Relaxed structures: In0.8125Al0.1875Sb/In0.625Al0.375Sb on InSb(001)

Each layer is strained to the substrate's lattice, and an alloy is one quasirandom cell.

A superlattice of the two layers (Al12In36Sb48), relaxed in r2SCAN:
96
Lattice="9.2306 0 0 0 9.2306 0 0 0 37.8345" pbc="T T T"
Al 4.628 4.634 0.874
In 9.216 4.631 0.876
In 4.628 9.217 0.876
In 9.213 9.213 0.871
Sb 2.395 4.619 2.365
Sb 6.835 4.705 2.435
Sb 2.313 0 2.466
Sb 6.911 9.14 2.534
In 2.343 2.342 4.027
In 6.891 2.337 4.017
In 2.338 6.892 4.034
Al 6.891 6.891 4.025
Sb 9.142 6.91 5.513
Sb 0 2.315 5.588
Sb 4.703 6.836 5.614
Sb 4.62 2.393 5.69
Al 4.632 4.632 7.176
In 9.218 4.632 7.177
In 4.629 9.212 7.179
In 9.215 9.209 7.177
Sb 2.396 4.626 8.686
Sb 6.836 4.615 8.711
Sb 6.913 0.001 8.815
Sb 2.316 9.223 8.788
In 2.342 2.343 10.377
In 6.891 2.342 10.384
In 2.342 6.891 10.372
In 6.889 6.889 10.378
Sb 0.001 6.913 11.943
Sb 9.223 2.317 11.967
Sb 4.615 6.836 12.045
Sb 4.626 2.396 12.069
Al 4.631 4.63 13.58
In 9.21 4.629 13.58
In 4.633 9.218 13.581
In 9.208 9.216 13.579
Sb 2.394 4.619 15.067
Sb 6.834 4.702 15.146
Sb 2.314 0.001 15.168
Sb 6.911 9.143 15.247
In 2.344 2.343 16.731
In 6.891 2.338 16.731
In 2.338 6.891 16.737
Al 6.89 6.89 16.734
Sb 9.144 6.904 18.219
Sb 0.003 2.322 18.299
Sb 4.701 6.842 18.321
Sb 4.616 2.388 18.403
Al 4.628 4.634 19.876
In 9.218 4.635 19.9
In 4.628 9.21 19.903
In 9.217 9.208 19.872
Sb 2.408 4.636 21.404
Sb 6.82 4.618 21.418
Sb 2.3 9.212 21.504
Sb 6.931 9.227 21.52
In 2.343 2.34 23.075
In 6.891 2.341 23.08
In 2.344 6.891 23.11
In 6.89 6.889 23.088
Sb 9.223 2.405 24.663
Sb 9.217 6.825 24.678
Sb 4.626 2.307 24.766
Sb 4.633 6.924 24.781
Al 4.648 0.002 26.202
In 9.192 0.003 26.191
Al 4.645 4.613 26.194
Al 9.197 4.612 26.186
Sb 2.304 4.615 27.547
Sb 2.399 0 27.646
Sb 6.921 4.613 27.699
Sb 6.825 0.001 27.796
In 2.339 2.34 29.21
Al 6.894 2.336 29.205
In 2.339 6.89 29.21
Al 6.894 6.894 29.207
Sb 9.143 2.301 30.678
Sb 9.144 6.929 30.683
Sb 4.707 2.407 30.776
Sb 4.706 6.824 30.781
In 4.645 0.003 32.298
In 9.199 0.003 32.322
Al 4.648 4.612 32.315
In 9.203 4.612 32.295
Sb 2.393 4.605 33.797
Sb 2.322 0.01 33.9
Sb 6.841 4.612 33.86
Sb 6.907 0.003 33.965
In 2.344 2.342 35.511
In 6.89 2.342 35.53
In 2.343 6.889 35.471
In 6.89 6.889 35.518
Sb 9.228 2.316 37.102
Sb 0.012 6.914 37.063
Sb 4.622 2.398 37.206
Sb 4.604 6.835 37.167
